Relaxed structures: P-62m Yb3Si5(10-11) on Fm-3m Cu(110)

1 cell of Yb3Si5(10-11) on 6 of Cu(110), with [1-210] along [001]; the film is strained by +4.2% and +4.2% in the plane and −2.1% along its normal. The learned potential PET-MAD placed the film on the substrate, for up to three pairs of terminations. DFT then relaxed up to 6 Å on each side of the interface, with the rest of the substrate held and the rest of the film rigid, and the same atoms of each slab alone.

The interface (60 Cu, 20 Si and 12 Yb atoms), relaxed in r2SCAN+rVV10:
92
Lattice="0 7.1388 0 -7.5718 -3.5694 0 0 0 38.4" pbc="T T F"
Cu -6.306 -1.787 6.645
Cu -6.306 1.783 6.645
Cu -3.782 1.783 6.645
Cu -1.258 1.783 6.645
Cu -3.782 5.352 6.645
Cu -1.258 5.352 6.645
Cu -7.568 -0.002 7.78
Cu -5.044 -0.002 7.78
Cu -2.52 -0.002 7.78
Cu -7.568 3.568 7.78
Cu -5.044 3.568 7.78
Cu -2.52 3.568 7.78
Cu -6.305 -1.784 9.078
Cu -6.305 1.785 9.078
Cu -3.781 1.785 9.078
Cu -1.257 1.785 9.078
Cu -3.781 5.354 9.078
Cu -1.257 5.354 9.078
Cu -7.57 0 10.313
Cu -5.046 0 10.313
Cu -2.523 0 10.313
Cu -7.57 3.569 10.313
Cu -5.046 3.569 10.313
Cu -2.523 3.569 10.313
Cu -6.31 -1.785 11.551
Cu -3.786 -1.785 11.551
Cu -6.31 1.785 11.551
Cu -3.786 1.785 11.551
Cu -1.262 1.785 11.551
Cu -1.262 5.354 11.551
Cu -5.05 -0.013 12.821
Cu -2.533 -0.008 12.807
Cu -0.003 0.005 12.827
Cu -5.057 3.582 12.819
Cu -2.538 3.577 12.806
Cu -0.007 3.569 12.83
Cu -3.809 1.785 14.039
Cu -6.329 -1.772 14.085
Cu -3.804 -1.787 14.12
Cu -6.318 1.776 14.071
Cu -1.278 1.791 14.057
Cu -1.268 5.351 14.053
Cu -5.066 -0.01 15.343
Cu -2.559 -0.004 15.281
Cu -0.013 0 15.322
Cu -5.071 3.586 15.318
Cu -2.545 3.572 15.294
Cu -0.021 3.563 15.382
Cu -3.805 1.83 16.508
Cu -1.185 1.751 16.528
Cu -1.314 5.363 16.52
Cu -6.329 -1.787 16.613
Cu -6.437 1.793 16.562
Cu -3.831 -1.796 16.817
Cu -2.502 0.132 17.687
Cu -2.274 3.482 17.708
Cu -5.212 0.221 17.792
Cu -5.217 3.411 17.793
Cu -0.116 7.015 17.94
Cu -0.049 4.482 18.618
Si -3.762 4.327 19.238
Si -3.813 -0.475 19.427
Yb -6.535 -1.678 19.569
Si -1.636 0.507 19.902
Si -1.884 3.012 19.965
Yb -5.033 1.924 20.467
Si -0.205 4.334 21.04
Yb -3.077 5.423 21.826
Si -6.057 4.229 22.209
Si -6.105 -0.511 22.251
Yb -1.368 1.85 22.663
Si -4.287 0.634 23.295
Si -4.347 3.007 23.303
Yb -7.206 1.835 23.806
Si -2.574 4.202 24.323
Yb -5.508 -1.713 24.904
Si -0.892 0.618 25.424
Si -0.874 3.005 25.443
Yb -3.787 1.783 25.997
Si -6.757 0.629 26.596
Si -6.773 2.996 26.564
Yb -2.153 5.425 27.113
Si -5.048 4.16 27.655
Yb -0.404 1.861 28.295
Si -3.316 3.018 28.787
Si -3.435 0.642 29.01
Yb -6.341 1.841 29.386
Si -1.565 -0.473 29.983
Si -1.729 4.318 30.039
Yb -4.661 -1.84 30.337
Si -7.37 -3.052 31.099
Yb -2.289 1.945 31.525

The strained slab of P-62m Yb3Si5(10-11) alone (20 Si and 12 Yb atoms), relaxed in r2SCAN+rVV10:
32
Lattice="0 7.1388 0 -7.5718 -3.5694 0 0 0 25.92" pbc="T T F"
Si -3.899 -0.472 6.905
Si -3.879 4.348 6.898
Yb -6.618 -1.688 7.325
Si -2.023 0.684 7.808
Si -2.103 3.065 7.757
Yb -4.957 1.883 8.328
Si -0.308 4.264 8.791
Yb -3.188 5.496 9.572
Si -6.219 -2.92 9.99
Si -6.237 -0.536 10.026
Yb -1.517 1.883 10.497
Si -4.46 0.646 11.111
Si -4.493 3.028 11.09
Yb -7.368 1.827 11.591
Si -2.747 4.222 12.124
Yb -5.68 -1.693 12.706
Si -1.065 0.638 13.225
Si -1.047 3.024 13.245
Yb -3.96 1.803 13.798
Si -6.929 0.648 14.398
Si -6.945 3.016 14.366
Yb -2.326 5.444 14.914
Si -5.22 4.179 15.456
Yb -0.576 1.881 16.097
Si -3.489 3.038 16.588
Si -3.608 0.662 16.812
Yb -6.513 1.86 17.188
Si -1.738 -0.454 17.784
Si -1.901 4.338 17.84
Yb -4.834 -1.821 18.139
Si -7.543 -3.033 18.901
Yb -2.461 1.965 19.327

The interface (60 Cu, 20 Si and 12 Yb atoms), relaxed in r2SCAN+rVV10:
92
Lattice="0 7.1388 0 -7.5718 -3.5694 0 0 0 38.4" pbc="T T F"
Cu -6.306 -1.787 6.871
Cu -6.306 1.783 6.871
Cu -3.782 1.783 6.871
Cu -1.258 1.783 6.871
Cu -3.782 5.352 6.871
Cu -1.258 5.352 6.871
Cu -7.568 -0.002 8.006
Cu -5.044 -0.002 8.006
Cu -2.52 -0.002 8.006
Cu -7.568 3.568 8.006
Cu -5.044 3.568 8.006
Cu -2.52 3.568 8.006
Cu -6.305 -1.784 9.303
Cu -6.305 1.785 9.303
Cu -3.781 1.785 9.303
Cu -1.257 1.785 9.303
Cu -3.781 5.354 9.303
Cu -1.257 5.354 9.303
Cu -7.57 0 10.538
Cu -5.046 0 10.538
Cu -2.523 0 10.538
Cu -7.57 3.569 10.538
Cu -5.046 3.569 10.538
Cu -2.523 3.569 10.538
Cu -6.31 -1.785 11.777
Cu -3.786 -1.785 11.777
Cu -6.31 1.785 11.777
Cu -3.786 1.785 11.777
Cu -1.262 1.785 11.777
Cu -1.262 5.354 11.777
Cu -0.002 0.002 13.011
Cu -0.001 3.565 13.011
Cu -5.043 0.009 13.068
Cu -2.541 0.014 13.063
Cu -2.539 3.546 13.067
Cu -5.044 3.557 13.06
Cu -1.286 5.351 14.238
Cu -6.295 -1.79 14.284
Cu -6.312 1.782 14.295
Cu -1.277 1.778 14.28
Cu -3.788 5.349 14.303
Cu -3.802 1.78 14.4
Cu -0.012 3.563 15.445
Cu -0.008 7.133 15.454
Cu -5.049 0.001 15.611
Cu -2.564 0.021 15.609
Cu -2.561 3.533 15.618
Cu -5.047 3.556 15.598
Cu -1.257 5.348 16.65
Cu -6.416 -1.795 16.784
Cu -3.824 -1.792 16.779
Cu -6.192 1.78 16.809
Cu -1.309 1.777 16.78
Cu -3.75 1.769 17.288
Cu -7.566 0.136 17.833
Cu -0.001 6.998 17.85
Cu -2.409 -0.275 18.15
Cu -5.188 -0.286 18.184
Cu -5.186 3.799 18.157
Cu -2.425 3.838 18.164
Yb -0.751 1.822 19.552
Si -3.833 0.573 19.77
Si -3.852 2.907 19.753
Yb -6.639 1.75 20.065
Si -1.996 -0.703 20.565
Si -2.006 4.075 20.692
Yb -4.903 -1.888 21.136
Si -0.32 0.388 21.869
Yb -3.224 1.675 22.387
Si -6.138 0.427 22.794
Si -6.091 2.804 22.866
Yb -1.462 5.205 23.384
Si -4.425 -0.751 23.954
Si -4.35 4.009 23.981
Yb -7.307 -1.932 24.398
Si -2.661 0.462 24.98
Yb -5.594 1.686 25.561
Si -0.979 4.017 26.081
Si -0.961 6.404 26.1
Yb -3.915 5.199 26.734
Si -6.777 -0.728 27.15
Si -6.85 -3.095 27.201
Yb -2.201 1.698 27.777
Si -5.471 0.282 28.892
Yb -0.601 5.345 28.885
Si -3.344 -0.672 29.53
Si -3.319 4.083 29.752
Yb -6.286 -2.426 30.042
Si -1.439 2.937 30.619
Si -1.614 0.56 30.673
Si -6.835 0.266 31.036
Yb -4.284 1.654 31.274

The strained slab of P-62m Yb3Si5(10-11) alone (20 Si and 12 Yb atoms), relaxed in r2SCAN+rVV10:
32
Lattice="0 7.1388 0 -7.5718 -3.5694 0 0 0 25.6" pbc="T T F"
Yb -1.237 1.645 6.913
Si -4.01 0.454 7.281
Si -4.03 2.796 7.311
Yb -6.748 1.607 7.892
Si -2.225 -0.792 8.216
Si -2.13 3.965 8.245
Yb -5.028 -2.005 8.863
Si -0.436 0.4 9.339
Yb -3.426 1.588 10.034
Si -6.332 0.365 10.488
Si -6.323 2.776 10.562
Yb -1.659 5.199 11.017
Si -4.598 -0.822 11.6
Si -4.528 3.943 11.654
Yb -7.511 -1.983 12.056
Si -2.865 0.411 12.637
Yb -5.798 1.634 13.219
Si -1.183 3.966 13.739
Si -1.165 6.352 13.758
Yb -4.119 5.147 14.392
Si -6.981 -0.779 14.807
Si -7.054 -3.146 14.859
Yb -2.405 1.646 15.435
Si -5.675 0.23 16.55
Yb -0.805 5.293 16.543
Si -3.548 -0.723 17.187
Si -3.523 4.031 17.41
Yb -6.49 -2.478 17.699
Si -1.818 0.508 18.33
Si -1.643 2.885 18.276
Si -7.039 0.214 18.694
Yb -4.488 1.602 18.932

The interface (60 Cu, 20 Si and 12 Yb atoms), relaxed in r2SCAN+rVV10:
92
Lattice="0 7.1388 0 -7.5718 -3.5694 0 0 0 38.4" pbc="T T F"
Cu -6.306 -1.787 6.811
Cu -6.306 1.783 6.811
Cu -3.782 1.783 6.811
Cu -1.258 1.783 6.811
Cu -3.782 5.352 6.811
Cu -1.258 5.352 6.811
Cu -7.568 -0.002 7.946
Cu -5.044 -0.002 7.946
Cu -2.52 -0.002 7.946
Cu -7.568 3.568 7.946
Cu -5.044 3.568 7.946
Cu -2.52 3.568 7.946
Cu -6.305 -1.784 9.243
Cu -6.305 1.785 9.243
Cu -3.781 1.785 9.243
Cu -1.257 1.785 9.243
Cu -3.781 5.354 9.243
Cu -1.257 5.354 9.243
Cu -7.57 0 10.479
Cu -5.046 0 10.479
Cu -2.523 0 10.479
Cu -7.57 3.569 10.479
Cu -5.046 3.569 10.479
Cu -2.523 3.569 10.479
Cu -6.31 -1.785 11.717
Cu -3.786 -1.785 11.717
Cu -6.31 1.785 11.717
Cu -3.786 1.785 11.717
Cu -1.262 1.785 11.717
Cu -1.262 5.354 11.717
Cu -5.048 -0.005 12.988
Cu -2.523 -0.009 12.982
Cu -0.005 0.007 12.988
Cu -5.049 3.578 12.985
Cu -2.527 3.58 12.981
Cu -0.006 3.563 12.987
Cu -6.316 -1.782 14.237
Cu -3.796 -1.781 14.249
Cu -6.31 1.786 14.192
Cu -3.787 1.785 14.218
Cu -1.285 1.787 14.258
Cu -1.259 5.351 14.258
Cu -5.059 0.018 15.518
Cu -2.516 -0.024 15.488
Cu -0.032 0.016 15.494
Cu -5.062 3.557 15.506
Cu -2.514 3.596 15.489
Cu -0.031 3.552 15.497
Cu -6.497 1.781 16.606
Cu -6.318 -1.782 16.726
Cu -3.659 1.789 16.661
Cu -3.802 -1.783 16.769
Cu -1.205 1.785 16.78
Cu -1.323 5.36 16.864
Cu -5.107 0.49 17.998
Cu -5.11 3.116 17.956
Cu -2.572 0.009 18.065
Cu -7.541 3.521 18.143
Cu -2.555 3.586 18.07
Cu -7.547 0.034 18.155
Si -1.109 1.761 19.134
Yb -5.085 -1.783 19.194
Si -6.384 0.615 20.205
Yb -3.681 1.848 20.165
Si -6.439 3.019 20.236
Yb -1.72 5.453 20.598
Si -4.933 -0.607 21.71
Si -4.807 4.092 21.671
Yb -0.165 1.755 21.953
Si -3.082 0.551 22.615
Yb -6.119 1.757 23.1
Si -1.387 4.101 23.552
Si -1.338 6.491 23.629
Yb -4.226 -1.849 24.17
Si -7.176 -3.002 24.742
Si -7.213 -0.632 24.723
Yb -2.612 1.745 25.268
Si -5.538 0.569 25.85
Yb -0.9 5.362 26.431
Si -3.848 -0.612 26.991
Si -3.844 4.162 26.99
Yb -6.807 -1.828 27.58
Si -2.179 0.604 28.117
Si -2.126 2.968 28.092
Yb -5.203 1.843 28.569
Si -0.474 4.146 29.337
Yb -3.361 5.382 29.918
Si -6.365 -2.962 30.431
Si -6.314 -0.606 30.458
Yb -1.763 1.768 30.893
Si -4.589 0.708 31.375
Si -4.574 3.002 31.37

The strained slab of P-62m Yb3Si5(10-11) alone (20 Si and 12 Yb atoms), relaxed in r2SCAN+rVV10:
32
Lattice="0 7.1388 0 -7.5718 -3.5694 0 0 0 25.92" pbc="T T F"
Yb -6.12 -1.714 6.857
Si -1.036 0.521 7.298
Yb -3.774 1.64 7.977
Si -6.653 0.67 8.223
Si -6.84 3.018 8.393
Yb -2.037 5.405 8.916
Si -4.87 4.116 9.248
Si -5.073 -0.64 9.508
Yb -0.346 1.76 9.986
Si -3.318 0.556 10.579
Yb -6.264 1.724 11.083
Si -1.548 -0.643 11.625
Si -1.592 4.098 11.583
Yb -4.413 -1.865 12.122
Si -7.363 -3.018 12.694
Si -7.4 -0.648 12.674
Yb -2.799 1.729 13.219
Si -5.725 0.553 13.801
Yb -1.087 5.346 14.383
Si -4.035 -0.628 14.942
Si -4.031 4.146 14.942
Yb -6.994 -1.844 15.532
Si -2.313 2.952 16.044
Si -2.366 0.588 16.068
Yb -5.39 1.827 16.52
Si -0.662 4.13 17.289
Yb -3.548 5.366 17.869
Si -6.552 -2.978 18.383
Si -6.502 -0.622 18.409
Yb -1.951 1.752 18.845
Si -4.776 0.692 19.327
Si -4.761 2.986 19.322
